Relaxed structures: Fm-3m Au(111) on R3c LiNbO3(11-20)

11 cells of Au(111) on 2 of LiNbO3(11-20), with [21-3] along [2-201]; the film is strained by +4.8% and −3.3% in the plane and −1.0% along its normal. The learned potential PET-MAD placed the film on the substrate, for up to three pairs of terminations. DFT then relaxed up to 6 Å on each side of the interface, with the rest of the substrate held and the rest of the film rigid, and the same atoms of each slab alone.

The slab of R3c LiNbO3(11-20) alone (32 Li, 32 Nb and 96 O atoms), relaxed in r2SCAN+rVV10:
160
Lattice="0.6924 7.4553 0 -10.9407 0 0 0 0 34.56" pbc="T T F"
O -6.306 2.167 6.751
O -0.836 2.167 6.751
O -6.126 6.324 7.407
O -0.656 6.324 7.407
O -9.758 4.056 7.636
O -4.288 4.056 7.636
Nb -10.643 2.277 8.045
Nb -5.172 2.277 8.045
O -10.072 0.359 8.241
O -4.601 0.359 8.241
Nb -10.145 5.881 8.285
Nb -4.675 5.881 8.285
Li -7.466 7.313 8.377
Li -1.996 7.313 8.377
Li -7.951 3.81 8.497
Li -2.48 3.81 8.497
O -8.115 5.597 9.227
O -2.645 5.597 9.227
O -6.381 2.819 9.358
O -0.911 2.819 9.358
O -9.077 2.665 9.814
O -3.607 2.665 9.814
O -5.37 5.579 9.98
O 0.1 5.579 9.98
O -7.497 0.346 10.203
O -2.026 0.346 10.203
Li -10.578 3.649 10.828
Li -5.108 3.649 10.828
Nb -7.687 2.105 10.877
Nb -2.216 2.105 10.877
Nb -7.327 5.847 10.891
Nb -1.856 5.847 10.891
Li -4.879 7.437 11.039
Li 0.591 7.437 11.039
O -7.246 4.085 11.53
O -1.776 4.085 11.53
O -5.74 1.8 11.788
O -0.269 1.8 11.788
O -8.776 6.519 11.874
O -3.305 6.519 11.874
O -8.493 1.79 12.539
O -3.023 1.79 12.539
O -6.029 6.498 12.452
O -0.559 6.498 12.452
O -9.959 4.075 12.781
O -4.489 4.075 12.781
Li -8.202 0.002 13.445
Li -2.732 0.002 13.445
Nb -10.393 2.104 13.445
Nb -4.922 2.104 13.445
Li -7.856 3.73 13.445
Li -2.385 3.73 13.445
Nb -10.046 5.832 13.445
Nb -4.576 5.832 13.445
O -10.306 0.347 14.109
O -4.835 0.347 14.109
O -8.149 5.518 14.348
O -2.679 5.518 14.348
O -6.381 2.759 14.435
O -0.91 2.759 14.435
O -9.116 2.759 15.011
O -3.646 2.759 15.011
O -5.414 5.518 15.099
O 0.056 5.518 15.099
O -7.571 0.347 15.338
O -2.1 0.347 15.338
Li -10.937 0.002 16.001
Li -5.467 0.002 16.001
Nb -7.657 2.104 16.001
Nb -2.187 2.104 16.001
Li -10.591 3.73 16.001
Li -5.12 3.73 16.001
Nb -7.311 5.832 16.001
Nb -1.841 5.832 16.001
O -7.224 4.075 16.665
O -1.754 4.075 16.665
O -5.761 1.791 16.904
O -0.29 1.791 16.904
O -8.77 6.486 16.991
O -3.299 6.486 16.991
O -6.035 6.486 17.567
O -0.564 6.486 17.567
O -8.496 1.791 17.655
O -3.025 1.791 17.655
O -9.959 4.075 17.894
O -4.489 4.075 17.894
Li -8.202 0.002 18.557
Li -2.732 0.002 18.557
Nb -10.393 2.104 18.557
Nb -4.922 2.104 18.557
Li -7.856 3.73 18.557
Li -2.385 3.73 18.557
Nb -10.046 5.832 18.557
Nb -4.576 5.832 18.557
O -10.306 0.347 19.221
O -4.835 0.347 19.221
O -6.381 2.759 19.547
O -0.91 2.759 19.547
O -8.149 5.518 19.46
O -2.679 5.518 19.46
O -9.116 2.759 20.124
O -3.646 2.759 20.124
O -5.414 5.518 20.211
O 0.056 5.518 20.211
O -7.571 0.347 20.45
O -2.1 0.347 20.45
Li -10.937 0.002 21.114
Li -5.467 0.002 21.114
Nb -7.657 2.104 21.114
Nb -2.187 2.104 21.114
Li -10.591 3.73 21.114
Li -5.12 3.73 21.114
Nb -7.311 5.832 21.114
Nb -1.841 5.832 21.114
O -7.224 4.075 21.777
O -1.754 4.075 21.777
O -5.763 1.792 22.021
O -0.293 1.792 22.021
O -8.769 6.489 22.108
O -3.298 6.489 22.108
O -6.047 6.512 22.691
O -0.576 6.512 22.691
O -8.482 1.793 22.763
O -3.012 1.793 22.763
O -9.983 4.086 23.032
O -4.513 4.086 23.032
Li -7.604 7.438 23.531
Li -2.134 7.438 23.531
Nb -10.424 2.104 23.689
Nb -4.953 2.104 23.689
Li -7.84 3.659 23.732
Li -2.369 3.659 23.732
Nb -10.062 5.845 23.678
Nb -4.592 5.845 23.678
O -10.234 0.343 24.36
O -4.763 0.343 24.36
O -8.112 5.577 24.587
O -2.642 5.577 24.587
O -6.354 2.654 24.742
O -0.884 2.654 24.742
O -9.122 2.82 25.195
O -3.652 2.82 25.195
O -5.386 5.595 25.341
O 0.085 5.595 25.341
Li -5.22 3.806 26.089
Li 0.25 3.806 26.089
Li -10.201 7.318 26.205
Li -4.731 7.318 26.205
O -7.346 0.36 26.325
O -1.876 0.36 26.325
Nb -7.412 5.886 26.283
Nb -1.942 5.886 26.283
Nb -7.92 2.281 26.52
Nb -2.45 2.281 26.52
O -7.031 4.051 26.917
O -1.56 4.051 26.917
O -8.866 6.317 27.157
O -3.396 6.317 27.157
O -9.068 2.165 27.798
O -3.597 2.165 27.798

The slab of R3c LiNbO3(11-20) alone (32 Li, 32 Nb and 96 O atoms), relaxed in r2SCAN+rVV10:
160
Lattice="0.6924 7.4553 0 -10.9407 0 0 0 0 33.6" pbc="T T F"
O -6.196 6.531 6.914
O -0.726 6.531 6.914
O -8.473 2.186 7.04
O -3.003 2.186 7.04
O -10.359 4.113 7.146
O -4.889 4.113 7.146
Li -8.11 0.301 7.656
Li -2.639 0.301 7.656
Li -7.414 3.794 7.681
Li -1.944 3.794 7.681
Nb -10.286 5.929 7.827
Nb -4.816 5.929 7.827
O -10.21 0.363 7.985
O -4.74 0.363 7.985
Nb -10.018 2.321 7.954
Nb -4.548 2.321 7.954
O -8.235 5.439 8.676
O -2.765 5.439 8.676
O -6.423 2.683 8.887
O -0.952 2.683 8.887
O -5.487 5.618 9.524
O -0.017 5.618 9.524
O -9.235 2.798 9.579
O -3.764 2.798 9.579
O -7.661 0.341 9.711
O -2.19 0.341 9.711
Nb -7.44 5.818 10.314
Nb -1.97 5.818 10.314
Nb -7.544 2.082 10.393
Nb -2.074 2.082 10.393
Li -5.211 3.826 10.473
Li 0.259 3.826 10.473
Li -4.908 7.361 10.547
Li 0.563 7.361 10.547
O -7.237 4.102 11.055
O -1.767 4.102 11.055
O -5.798 1.732 11.323
O -0.328 1.732 11.323
O -8.825 6.504 11.363
O -3.355 6.504 11.363
O -8.508 1.812 12.047
O -3.038 1.812 12.047
O -6.039 6.462 11.971
O -0.569 6.462 11.971
O -9.959 4.075 12.301
O -4.489 4.075 12.301
Li -8.202 0.002 12.964
Li -2.732 0.002 12.964
Nb -10.393 2.104 12.964
Nb -4.922 2.104 12.964
Li -7.856 3.73 12.964
Li -2.385 3.73 12.964
Nb -10.046 5.832 12.964
Nb -4.576 5.832 12.964
O -10.306 0.347 13.628
O -4.835 0.347 13.628
O -8.149 5.518 13.867
O -2.679 5.518 13.867
O -6.381 2.759 13.954
O -0.91 2.759 13.954
O -9.116 2.759 14.531
O -3.646 2.759 14.531
O -5.414 5.518 14.618
O 0.056 5.518 14.618
O -7.571 0.347 14.857
O -2.1 0.347 14.857
Li -10.937 0.002 15.521
Li -5.467 0.002 15.521
Nb -7.657 2.104 15.521
Nb -2.187 2.104 15.521
Li -10.591 3.73 15.521
Li -5.12 3.73 15.521
Nb -7.311 5.832 15.521
Nb -1.841 5.832 15.521
O -7.224 4.075 16.184
O -1.754 4.075 16.184
O -5.761 1.791 16.423
O -0.29 1.791 16.423
O -8.77 6.486 16.511
O -3.299 6.486 16.511
O -6.035 6.486 17.087
O -0.564 6.486 17.087
O -8.496 1.791 17.174
O -3.025 1.791 17.174
O -9.959 4.075 17.413
O -4.489 4.075 17.413
Li -8.202 0.002 18.077
Li -2.732 0.002 18.077
Nb -10.393 2.104 18.077
Nb -4.922 2.104 18.077
Li -7.856 3.73 18.077
Li -2.385 3.73 18.077
Nb -10.046 5.832 18.077
Nb -4.576 5.832 18.077
O -10.306 0.347 18.741
O -4.835 0.347 18.741
O -8.149 5.518 18.98
O -2.679 5.518 18.98
O -6.381 2.759 19.067
O -0.91 2.759 19.067
O -9.116 2.759 19.643
O -3.646 2.759 19.643
O -5.414 5.518 19.731
O 0.056 5.518 19.731
O -7.571 0.347 19.97
O -2.1 0.347 19.97
Li -10.937 0.002 20.633
Li -5.467 0.002 20.633
Nb -7.657 2.104 20.633
Nb -2.187 2.104 20.633
Li -10.591 3.73 20.633
Li -5.12 3.73 20.633
Nb -7.311 5.832 20.633
Nb -1.841 5.832 20.633
O -7.224 4.075 21.297
O -1.754 4.075 21.297
O -5.775 1.818 21.548
O -0.304 1.818 21.548
O -8.779 6.455 21.629
O -3.309 6.455 21.629
O -6.095 6.502 22.238
O -0.624 6.502 22.238
O -8.542 1.729 22.268
O -3.072 1.729 22.268
O -9.973 4.101 22.553
O -4.503 4.101 22.552
Li -7.94 3.829 23.133
Li -2.47 3.829 23.133
Li -7.65 7.359 23.052
Li -2.18 7.359 23.052
Nb -10.286 2.089 23.208
Nb -4.816 2.089 23.208
Nb -10.178 5.82 23.296
Nb -4.708 5.82 23.296
O -10.404 0.342 23.888
O -4.934 0.342 23.888
O -6.505 2.783 24.024
O -1.034 2.783 24.024
O -8.23 5.618 24.089
O -2.76 5.618 24.089
O -9.153 2.679 24.715
O -3.683 2.679 24.715
O -5.513 5.436 24.924
O -0.043 5.435 24.924
O -7.473 0.365 25.648
O -2.003 0.365 25.648
Nb -7.284 2.328 25.66
Nb -1.814 2.328 25.66
Nb -7.559 5.935 25.789
Nb -2.089 5.935 25.789
Li -10.134 3.795 25.948
Li -4.663 3.796 25.948
Li -10.841 0.319 25.967
Li -5.371 0.319 25.967
O -7.636 4.116 26.454
O -2.167 4.116 26.454
O -5.729 2.206 26.561
O -0.26 2.207 26.561
O -8.944 6.532 26.692
O -3.473 6.532 26.692
